Relaxed surfaces of Nb2N4Be3 (P63/mmc)

Miller indices refer to the conventional cell with roughly a = 5.9 Å, c = 10.3 Å. A slab's termination, or an adsorbate's site, needn't be the most stable one. Unless it was free, the lattice is the bulk crystal's, which may come from another functional.

A (0001) slab (12 Be, 16 N and 8 Nb atoms), relaxed in r2SCAN:
36
Lattice="5.8938 0 0 -2.9469 5.1042 0 0 0 23.9226" pbc="T T F"
Be 1.436 0.829 7.543
Be 4.457 0.829 7.543
Be 2.947 3.446 7.543
N 2.947 1.701 7.792
N 0 1.597 7.983
N -1.564 4.306 7.983
N 1.564 4.306 7.983
Nb -1.423 2.581 9.362
Nb 1.423 2.581 9.362
Nb 0 5.046 9.362
Nb 0 0 9.463
N 0 1.66 10.84
N 2.947 1.701 10.752
N -1.509 4.274 10.84
N 1.509 4.274 10.84
Be 1.58 0.912 11.399
Be 4.314 0.912 11.399
Be 2.947 3.28 11.399
Be 0 1.825 12.524
Be -1.367 4.192 12.524
Be 1.367 4.192 12.524
N 1.437 0.83 13.083
N 4.456 0.83 13.083
N 2.947 3.444 13.083
N 0 3.403 13.171
Nb 0 0 14.459
Nb 2.947 0.058 14.561
Nb 1.524 2.523 14.561
Nb 4.37 2.523 14.561
N 1.383 0.798 15.94
N 4.511 0.798 15.94
N 2.947 3.508 15.94
N 0 3.403 16.13
Be 0 1.659 16.379
Be -1.511 4.275 16.379
Be 1.511 4.275 16.379

A (10-10) slab (36 Be, 48 N and 24 Nb atoms), relaxed in r2SCAN:
108
Lattice="5.8938 0 0 0 10.2628 0 0 0 30.1348" pbc="T T F"
Nb 1.452 2.566 7.483
Nb 4.442 2.566 7.483
N 2.947 1.055 8.222
N 2.947 4.076 8.222
N 0 1.233 8.284
N 0 3.899 8.284
Be 2.947 5.708 8.508
Be 2.947 9.686 8.508
Be 1.315 0.532 9.003
Be 4.578 0.532 9.003
Be 1.315 4.599 9.003
Be 4.578 4.599 9.003
N 1.536 6.26 9.196
N 4.357 6.26 9.196
N 1.536 9.135 9.196
N 4.357 9.135 9.196
Nb 0 7.697 9.835
Nb 2.947 2.566 9.943
Nb 0 2.566 10.045
Nb 2.947 7.697 9.995
N 1.54 1.143 10.8
N 4.354 1.143 10.8
N 1.54 3.989 10.8
N 4.354 3.989 10.8
Be 1.378 5.672 10.856
Be 4.516 5.672 10.856
Be 1.378 9.722 10.856
Be 4.516 9.722 10.856
N 0 6.317 11.633
N 2.947 6.281 11.617
N 0 9.077 11.633
N 2.947 9.113 11.617
Be 2.947 0.571 11.76
Be 2.947 4.561 11.76
Nb 1.441 2.566 12.507
Nb 4.453 2.566 12.507
Nb 1.505 7.697 12.526
Nb 4.389 7.697 12.526
Be 0 5.696 13.26
Be 0 9.699 13.26
N 0 1.128 13.431
N 2.947 1.166 13.373
N 0 4.003 13.431
N 2.947 3.965 13.373
Be 1.561 0.559 14.165
Be 4.333 0.559 14.165
Be 1.561 4.572 14.165
Be 4.333 4.572 14.165
N 1.418 6.265 14.239
N 4.476 6.265 14.239
N 1.418 9.13 14.239
N 4.476 9.13 14.239
Nb 2.947 7.697 15.017
Nb 0 2.566 15.074
Nb 2.947 2.566 15.118
Nb 0 7.697 15.061
N 1.418 1.133 15.895
N 4.476 1.133 15.895
N 1.418 3.998 15.895
N 4.476 3.998 15.895
Be 1.561 5.69 15.97
Be 4.333 5.69 15.97
Be 1.561 9.704 15.97
Be 4.333 9.704 15.97
N 0 6.26 16.704
N 0 9.135 16.704
N 2.947 6.298 16.762
N 2.947 9.097 16.762
Be 0 0.564 16.875
Be 0 4.567 16.875
Nb 1.505 2.566 17.609
Nb 4.389 2.566 17.609
Nb 1.441 7.697 17.628
Nb 4.453 7.697 17.628
Be 2.947 5.702 18.375
Be 2.947 9.692 18.375
N 2.947 1.15 18.517
N 0 1.186 18.501
N 0 3.946 18.501
N 2.947 3.982 18.517
Be 1.378 0.54 19.279
Be 4.516 0.54 19.279
Be 1.378 4.591 19.279
Be 4.516 4.591 19.279
N 1.54 6.274 19.335
N 4.354 6.274 19.335
N 1.54 9.12 19.335
N 4.354 9.12 19.335
Nb 2.947 2.566 20.14
Nb 0 7.697 20.089
Nb 2.947 7.697 20.192
Nb 0 2.566 20.3
N 1.536 1.128 20.939
N 4.357 1.128 20.939
N 1.536 4.003 20.939
N 4.357 4.003 20.939
Be 1.315 5.664 21.131
Be 4.578 5.664 21.131
Be 1.315 9.73 21.131
Be 4.578 9.73 21.131
Be 2.947 0.577 21.626
Be 2.947 4.555 21.626
N 2.947 6.186 21.912
N 0 6.364 21.851
N 0 9.03 21.851
N 2.947 9.208 21.912
Nb 1.452 7.697 22.652
Nb 4.442 7.697 22.652
